Relaxed structures from a DFT study of interstitial Co at the 30° Shockley partial in Si (Fd-3m)

They can include metastable forms and reference structures, such as a clean host or a free molecule. Learned potentials proposed many of the starting structures, and made any amorphous part.

The defect in the dipole's cell (CoSi576, net moment 1 μB), relaxed in r2SCAN:
577
Lattice="20.5541 -18.8822 0.9265 19.5229 18.8822 -0.7957 0 0 15.3992" pbc="T T T"
Si 11.99 9.025 -0.325
Si 27.568 9.825 -0.263
Si 16.501 5.887 -0.153
Si 25.385 6.67 -0.175
Si 25.363 9.019 -0.183
Si 14.232 9.801 -0.209
Si 14.26 12.166 -0.195
Si 16.553 3.531 -0.087
Si 23.23 3.53 -0.074
Si 23.175 5.882 -0.125
Si 18.727 6.667 -0.124
Si 18.707 9.023 -0.138
Si 20.931 9.806 -0.133
Si 20.938 12.163 -0.102
Si 23.158 12.949 -0.129
Si 16.495 12.958 -0.109
Si 23.191 15.305 -0.061
Si 21.022 2.74 -0.048
Si 16.526 15.321 -0.022
Si 18.781 16.107 -0.005
Si 12.38 -0.41 0.141
Si 18.918 -0.397 0.08
Si 14.553 0.389 0.067
Si 21.123 0.387 0.059
Si 25.754 -2.747 0.241
Si 12.422 -2.777 0.267
Si 10.288 -6.033 0.437
Si 10.283 -3.725 0.438
Si 30.25 -3.467 0.381
Si 30.307 -5.852 0.485
Si 8.048 -6.726 0.558
Si 5.875 -2.774 0.674
Si 32.502 -2.787 0.723
Si 5.95 -0.393 0.852
Si 3.785 0.408 0.947
Si 39.534 -0.409 1.082
Si 37.336 0.392 1.141
Si 4.062 2.763 1.167
Si 6.331 3.528 1.245
Si 6.375 5.893 1.319
Si 32.868 -0.494 1.352
Si 33.103 3.639 1.416
Si 33.13 5.972 1.478
Si 8.624 6.645 1.516
Si 28.703 6.717 1.61
Si 28.689 9.056 1.633
Si 10.871 9.834 1.572
Si 9.185 -0.623 1.719
Si 10.95 2.694 1.68
Si 30.916 2.855 1.654
Si 13.136 5.879 1.677
Si 26.508 5.896 1.737
Si 15.358 9.028 1.733
Si 13.174 3.516 1.76
Si 26.553 3.543 1.786
Si 19.844 5.88 1.81
Si 15.368 6.667 1.756
Si 22.062 6.664 1.8
Si 22.038 9.017 1.789
Si 17.59 9.809 1.783
Si 24.254 9.799 1.752
Si 24.253 12.148 1.778
Si 17.606 12.169 1.815
Si 19.835 12.954 1.832
Si 28.855 -0.373 1.936
Si 24.486 0.39 1.936
Si 17.682 2.743 1.861
Si 24.355 2.744 1.85
Si 19.9 3.526 1.866
Si 19.881 15.311 1.906
Si 22.108 16.107 1.887
Si 15.598 -0.399 2.041
Si 22.279 -0.399 1.974
Si 11.246 0.368 2.037
Si 17.804 0.391 2.002
Si 17.964 -16.118 2.098
Si 20.189 -15.319 2.084
Si 20.179 -3.534 2.11
Si 15.726 -2.752 2.127
Si 22.397 -2.752 2.113
Si 20.24 -12.96 2.154
Si 22.47 -12.178 2.169
Si 15.825 -12.149 2.206
Si 15.823 -9.801 2.231
Si 22.487 -9.818 2.196
Si 18.04 -9.021 2.193
Si 24.719 -9.04 2.241
Si 18.017 -6.669 2.179
Si 24.709 -6.677 2.218
Si 13.57 -5.903 2.244
Si 20.235 -5.888 2.168
Si 13.527 -3.55 2.193
Si 26.898 -3.525 2.207
Si 26.94 -5.889 2.292
Si 9.168 -2.883 2.329
Si 29.12 -2.703 2.273
Si 30.941 0.588 2.257
Si 29.196 -9.856 2.397
Si 11.387 -9.061 2.351
Si 11.375 -6.723 2.373
Si 31.439 -6.667 2.449
Si 6.942 -5.957 2.502
Si 6.96 -3.618 2.549
Si 33.618 -3.622 2.588
Si 33.704 -5.952 2.664
Si 7.255 0.365 2.7
Si 36.012 -2.76 2.862
Si 2.712 -0.407 2.864
Si 0.521 0.399 2.92
Si 36.288 -0.403 3.083
Co 34.118 -1.551 3.203
Si 34.147 0.611 3.154
Si 7.477 2.706 3.152
Si 34.204 2.928 3.33
Si 32.026 6.724 3.43
Si 9.748 3.433 3.536
Si 29.799 3.71 3.54
Si 9.753 5.824 3.475
Si 29.79 6.021 3.544
Si 11.993 9.03 3.527
Si 11.989 6.649 3.575
Si 14.233 9.81 3.648
Si 27.583 9.81 3.587
Si 14.319 2.736 3.727
Si 27.659 2.767 3.712
Si 16.496 5.883 3.698
Si 23.185 5.882 3.722
Si 18.722 6.665 3.727
Si 25.395 6.674 3.671
Si 18.707 9.023 3.711
Si 25.369 9.024 3.666
Si 20.931 9.807 3.716
Si 14.265 12.179 3.687
Si 20.944 12.165 3.746
Si 16.505 12.953 3.748
Si 23.167 12.951 3.719
Si 27.717 0.401 3.834
Si 21.03 2.742 3.799
Si 16.545 3.525 3.765
Si 23.239 3.528 3.773
Si 16.561 15.312 3.835
Si 23.213 15.309 3.783
Si 18.96 -0.395 3.917
Si 25.539 -0.397 3.908
Si 14.44 0.386 3.948
Si 21.165 0.389 3.896
Si 18.796 16.108 3.852
Si 21.274 -16.115 4.002
Si 23.517 -15.321 4.025
Si 19.058 -2.749 4.025
Si 12.226 -0.428 4.047
Si 16.922 -15.281 4.054
Si 23.576 -12.961 4.097
Si 16.929 -12.93 4.117
Si 19.149 -12.157 4.089
Si 19.151 -9.803 4.116
Si 21.374 -9.027 4.118
Si 21.353 -6.672 4.101
Si 16.904 -5.889 4.105
Si 23.579 -5.894 4.127
Si 16.849 -3.537 4.052
Si 23.527 -3.539 4.06
Si 12.414 -2.773 4.124
Si 25.747 -2.744 4.097
Si 25.818 -12.186 4.161
Si 12.508 -9.827 4.248
Si 25.845 -9.818 4.18
Si 14.714 -9.025 4.167
Si 14.693 -6.676 4.157
Si 28.097 -6.656 4.243
Si 30.362 -3.441 4.248
Si 28.085 -9.037 4.294
Si 10.244 -5.912 4.295
Si 30.336 -5.832 4.337
Si 10.224 -3.552 4.302
Si 8.046 -6.725 4.409
Si 5.916 -2.792 4.516
Si 32.649 -2.71 4.639
Si 6.13 -0.43 4.639
Si 3.922 0.391 4.749
Si 30.975 0.604 4.705
Si 39.493 -0.406 4.967
Si 37.303 0.413 5.045
Si 4.082 2.755 5.005
Si 33.035 -0.399 5.054
Si 6.346 3.52 5.078
Si 6.386 5.888 5.159
Si 33.12 3.652 5.3
Si 33.138 5.982 5.342
Si 30.936 2.857 5.372
Si 8.631 6.647 5.361
Si 10.875 9.845 5.423
Si 10.922 2.68 5.545
Si 13.128 5.868 5.531
Si 28.7 6.719 5.507
Si 28.689 9.057 5.507
Si 13.159 3.501 5.614
Si 26.547 3.546 5.636
Si 26.502 5.898 5.594
Si 15.362 6.658 5.607
Si 22.064 6.663 5.646
Si 15.357 9.021 5.583
Si 22.038 9.016 5.637
Si 17.591 9.802 5.635
Si 24.253 9.797 5.601
Si 24.249 12.146 5.632
Si 29.012 -0.355 5.686
Si 17.687 2.744 5.706
Si 24.349 2.745 5.708
Si 19.903 3.527 5.712
Si 19.847 5.881 5.657
Si 17.615 12.161 5.666
Si 19.843 12.953 5.68
Si 22.127 16.107 5.732
Si 15.633 -0.4 5.845
Si 17.83 0.392 5.822
Si 24.452 0.391 5.827
Si 19.901 15.311 5.753
Si 20.188 -15.311 5.943
Si 22.254 -0.4 5.851
Si 17.96 -16.103 5.975
Si 20.24 -12.954 6.009
Si 22.469 -12.169 6.023
Si 22.49 -9.81 6.047
Si 18.042 -9.019 6.046
Si 18.015 -6.668 6.034
Si 20.233 -5.888 6.02
Si 13.533 -3.554 6.041
Si 20.177 -3.534 5.962
Si 26.929 -3.508 6.049
Si 15.73 -2.753 5.968
Si 22.393 -2.753 5.966
Si 11.089 0.348 5.988
Si 15.831 -12.143 6.059
Si 15.825 -9.796 6.084
Si 24.724 -9.031 6.093
Si 24.719 -6.667 6.066
Si 13.576 -5.906 6.087
Si 26.954 -5.876 6.138
Si 29.171 -2.689 6.108
Si 29.203 -9.852 6.246
Si 11.387 -9.063 6.178
Si 11.378 -6.728 6.175
Si 31.448 -6.653 6.306
Si 9.142 -2.873 6.308
Si 6.936 -5.959 6.357
Si 6.941 -3.622 6.428
Si 33.692 -5.894 6.519
Si 33.738 -3.524 6.58
Si 35.997 -2.761 6.679
Si 2.779 -0.406 6.663
Si 0.586 0.399 6.73
Si 7.089 0.394 6.653
Si 36.162 -0.399 6.948
Si 9.14 -0.62 6.963
Si 7.447 2.724 7.022
Si 33.961 0.426 7.067
Si 34.169 2.788 7.184
Si 9.746 5.83 7.329
Si 32.026 6.732 7.288
Si 9.732 3.442 7.392
Si 29.857 3.542 7.38
Si 29.833 5.904 7.388
Si 11.984 6.65 7.425
Si 11.993 9.03 7.375
Si 27.568 9.824 7.436
Si 16.502 5.885 7.546
Si 25.385 6.671 7.523
Si 25.363 9.02 7.516
Si 14.234 9.809 7.494
Si 14.26 12.177 7.515
Si 27.861 0.418 7.624
Si 14.332 2.736 7.572
Si 27.665 2.764 7.554
Si 16.553 3.53 7.612
Si 23.23 3.53 7.624
Si 23.175 5.883 7.574
Si 18.728 6.665 7.577
Si 18.708 9.022 7.563
Si 20.932 9.806 7.567
Si 20.94 12.163 7.598
Si 23.16 12.948 7.572
Si 16.501 12.954 7.587
Si 23.196 15.305 7.641
Si 25.645 -0.395 7.724
Si 21.022 2.741 7.65
Si 16.558 15.315 7.662
Si 18.802 16.107 7.689
Si 21.291 -16.115 7.847
Si 12.38 -0.411 7.84
Si 18.917 -0.397 7.778
Si 14.552 0.389 7.766
Si 21.122 0.387 7.756
Si 16.866 -15.303 7.914
Si 23.531 -15.323 7.866
Si 23.583 -12.963 7.941
Si 19.135 -12.168 7.942
Si 16.84 -3.535 7.903
Si 23.536 -3.534 7.905
Si 19.048 -2.75 7.875
Si 25.764 -2.745 7.938
Si 16.912 -12.948 7.973
Si 25.825 -12.193 8.005
Si 19.148 -9.811 7.967
Si 25.846 -9.823 8.028
Si 14.708 -9.027 8.02
Si 21.372 -9.029 7.969
Si 14.683 -6.678 8.011
Si 21.357 -6.672 7.95
Si 16.894 -5.888 7.957
Si 23.584 -5.891 7.975
Si 12.422 -2.778 7.966
Si 12.492 -9.807 8.103
Si 28.085 -9.04 8.143
Si 28.09 -6.658 8.094
Si 10.288 -6.034 8.138
Si 10.283 -3.725 8.138
Si 30.333 -3.442 8.123
Si 30.325 -5.834 8.192
Si 8.048 -6.726 8.257
Si 5.878 -2.774 8.376
Si 32.603 -2.717 8.507
Si 5.952 -0.393 8.552
Si 3.788 0.409 8.647
Si 39.553 -0.408 8.777
Si 37.363 0.397 8.834
Si 4.064 2.764 8.867
Si 6.332 3.53 8.944
Si 32.826 -0.381 8.996
Si 6.377 5.894 9.018
Si 33.118 3.611 9.146
Si 33.135 5.95 9.188
Si 8.626 6.648 9.215
Si 28.702 6.717 9.31
Si 28.689 9.055 9.333
Si 10.875 9.84 9.272
Si 9.185 -0.623 9.419
Si 10.95 2.694 9.379
Si 30.91 2.871 9.354
Si 13.137 5.878 9.376
Si 26.507 5.896 9.436
Si 15.359 9.026 9.431
Si 24.353 2.745 9.548
Si 13.174 3.516 9.459
Si 26.551 3.543 9.484
Si 19.845 5.88 9.51
Si 15.369 6.665 9.455
Si 22.062 6.664 9.5
Si 22.039 9.017 9.489
Si 17.59 9.809 9.483
Si 24.255 9.799 9.452
Si 24.254 12.148 9.479
Si 17.606 12.169 9.515
Si 19.836 12.953 9.532
Si 28.834 -0.377 9.637
Si 24.482 0.391 9.631
Si 17.683 2.743 9.56
Si 19.9 3.526 9.566
Si 19.884 15.31 9.608
Si 22.11 16.106 9.589
Si 15.599 -0.399 9.74
Si 22.276 -0.4 9.671
Si 11.246 0.368 9.737
Si 17.805 0.391 9.701
Si 17.966 -16.115 9.806
Si 20.191 -15.318 9.785
Si 20.177 -3.535 9.807
Si 15.726 -2.752 9.827
Si 22.393 -2.753 9.807
Si 20.241 -12.961 9.855
Si 15.822 -12.151 9.913
Si 22.47 -12.178 9.869
Si 15.822 -9.803 9.934
Si 22.487 -9.818 9.896
Si 18.039 -9.023 9.894
Si 24.719 -9.04 9.941
Si 18.016 -6.671 9.879
Si 24.708 -6.678 9.916
Si 13.57 -5.903 9.945
Si 20.233 -5.889 9.866
Si 13.527 -3.55 9.893
Si 26.901 -3.527 9.905
Si 26.939 -5.89 9.991
Si 9.169 -2.883 10.03
Si 29.126 -2.705 9.978
Si 30.895 0.611 9.967
Si 29.2 -9.852 10.097
Si 11.386 -9.06 10.056
Si 11.374 -6.722 10.075
Si 31.45 -6.659 10.152
Si 6.942 -5.957 10.203
Si 6.961 -3.618 10.251
Si 33.699 -5.905 10.355
Si 33.743 -3.539 10.415
Si 7.255 0.365 10.401
Si 36.011 -2.775 10.521
Si 2.716 -0.407 10.565
Si 0.526 0.398 10.621
Si 36.289 -0.42 10.75
Si 34.123 0.376 10.852
Si 7.477 2.705 10.852
Si 34.2 2.759 11.02
Si 32.029 6.715 11.133
Si 9.747 3.432 11.235
Si 29.794 3.715 11.244
Si 9.752 5.823 11.174
Si 29.789 6.023 11.246
Si 11.992 9.026 11.225
Si 11.988 6.646 11.274
Si 14.232 9.806 11.342
Si 27.583 9.809 11.287
Si 14.319 2.736 11.426
Si 27.654 2.77 11.41
Si 16.496 5.882 11.397
Si 23.184 5.881 11.422
Si 18.722 6.665 11.427
Si 25.395 6.673 11.371
Si 18.706 9.024 11.411
Si 25.369 9.023 11.365
Si 20.93 9.808 11.417
Si 14.253 12.173 11.364
Si 20.943 12.165 11.447
Si 16.492 12.953 11.443
Si 23.166 12.951 11.42
Si 27.694 0.403 11.531
Si 21.03 2.741 11.499
Si 16.546 3.524 11.464
Si 23.239 3.527 11.473
Si 16.539 15.313 11.526
Si 23.211 15.309 11.486
Si 18.781 16.105 11.547
Si 18.96 -0.395 11.617
Si 25.523 -0.398 11.605
Si 14.44 0.387 11.647
Si 21.165 0.389 11.595
Si 21.275 -16.116 11.703
Si 23.517 -15.323 11.725
Si 19.058 -2.749 11.723
Si 12.227 -0.427 11.747
Si 16.882 -15.315 11.754
Si 16.917 -12.958 11.817
Si 23.575 -12.963 11.797
Si 19.137 -12.172 11.789
Si 19.145 -9.815 11.815
Si 21.368 -9.034 11.817
Si 21.348 -6.677 11.8
Si 16.903 -5.89 11.805
Si 23.573 -5.899 11.825
Si 16.849 -3.538 11.751
Si 23.515 -3.543 11.753
Si 12.415 -2.773 11.824
Si 25.73 -2.748 11.785
Si 25.817 -12.189 11.86
Si 12.51 -9.834 11.95
Si 25.842 -9.822 11.88
Si 14.713 -9.025 11.868
Si 14.693 -6.677 11.857
Si 28.088 -6.663 11.942
Si 28.082 -9.042 11.993
Si 10.243 -5.91 11.995
Si 30.326 -5.844 12.035
Si 10.224 -3.55 12.002
Si 30.336 -3.456 11.964
Si 8.046 -6.726 12.11
Si 5.915 -2.793 12.217
Si 32.621 -2.735 12.327
Si 6.128 -0.431 12.34
Si 30.936 0.604 12.421
Si 3.92 0.39 12.452
Si 39.49 -0.409 12.665
Si 37.297 0.393 12.734
Si 4.082 2.754 12.706
Si 32.983 -0.413 12.753
Si 6.345 3.518 12.778
Si 6.383 5.885 12.859
Si 33.135 3.602 12.969
Si 33.142 5.944 13.033
Si 30.933 2.858 13.075
Si 8.629 6.643 13.06
Si 10.872 9.836 13.121
Si 10.922 2.68 13.244
Si 13.127 5.867 13.23
Si 28.699 6.719 13.209
Si 28.689 9.057 13.207
Si 13.159 3.5 13.314
Si 26.546 3.547 13.337
Si 26.502 5.899 13.294
Si 15.362 6.657 13.305
Si 22.064 6.663 13.346
Si 15.357 9.019 13.279
Si 22.038 9.016 13.336
Si 17.588 9.806 13.334
Si 24.253 9.797 13.301
Si 24.249 12.145 13.332
Si 28.978 -0.357 13.383
Si 17.687 2.745 13.407
Si 24.348 2.745 13.408
Si 19.903 3.527 13.413
Si 19.847 5.881 13.357
Si 17.607 12.167 13.364
Si 19.837 12.953 13.38
Si 22.115 16.107 13.43
Si 15.634 -0.399 13.545
Si 17.831 0.393 13.522
Si 24.448 0.391 13.53
Si 19.883 15.311 13.454
Si 20.18 -15.32 13.642
Si 22.251 -0.402 13.553
Si 17.952 -16.119 13.664
Si 20.234 -12.962 13.707
Si 22.464 -12.176 13.722
Si 22.484 -9.816 13.746
Si 18.038 -9.024 13.745
Si 18.014 -6.672 13.733
Si 20.231 -5.891 13.72
Si 13.534 -3.553 13.741
Si 20.175 -3.536 13.662
Si 26.889 -3.518 13.739
Si 15.732 -2.753 13.668
Si 22.39 -2.755 13.664
Si 11.089 0.349 13.687
Si 15.826 -12.154 13.754
Si 15.823 -9.805 13.782
Si 24.717 -9.037 13.792
Si 24.709 -6.675 13.765
Si 13.576 -5.905 13.786
Si 26.942 -5.885 13.835
Si 29.111 -2.695 13.79
Si 29.198 -9.857 13.945
Si 11.386 -9.062 13.874
Si 11.378 -6.726 13.873
Si 31.439 -6.665 14.002
Si 9.142 -2.872 14.008
Si 6.936 -5.96 14.057
Si 6.942 -3.622 14.128
Si 33.686 -5.915 14.205
Si 33.72 -3.552 14.251
Si 35.977 -2.766 14.383
Si 2.771 -0.406 14.365
Si 0.575 0.395 14.435
Si 7.089 0.393 14.353
Si 36.146 -0.404 14.642
Si 9.14 -0.62 14.663
Si 7.447 2.723 14.722
Si 33.933 0.382 14.794
Si 34.156 2.756 14.881
Si 9.744 5.828 15.028
Si 32.027 6.729 14.969
Si 9.731 3.44 15.092
Si 29.858 3.539 15.083
Si 29.834 5.903 15.089
Si 11.983 6.646 15.125
Si 27.858 0.419 15.331
Si 14.332 2.736 15.272
Si 27.665 2.765 15.255
Si 25.643 -0.396 15.428
Si 21.287 -16.118 15.545
Si 16.854 -15.322 15.607
Si 23.527 -15.326 15.565
Si 23.579 -12.967 15.64
Si 19.13 -12.175 15.64
Si 16.841 -3.535 15.603
Si 23.529 -3.535 15.606
Si 19.05 -2.75 15.576
Si 16.906 -12.962 15.666
Si 25.821 -12.198 15.704
Si 19.145 -9.817 15.665
Si 25.84 -9.83 15.727
Si 14.708 -9.028 15.716
Si 21.369 -9.033 15.668
Si 14.683 -6.679 15.709
Si 21.355 -6.675 15.65
Si 16.894 -5.889 15.656
Si 23.581 -5.894 15.675
Si 12.492 -9.809 15.794
Si 28.077 -9.05 15.842
Si 28.076 -6.672 15.792
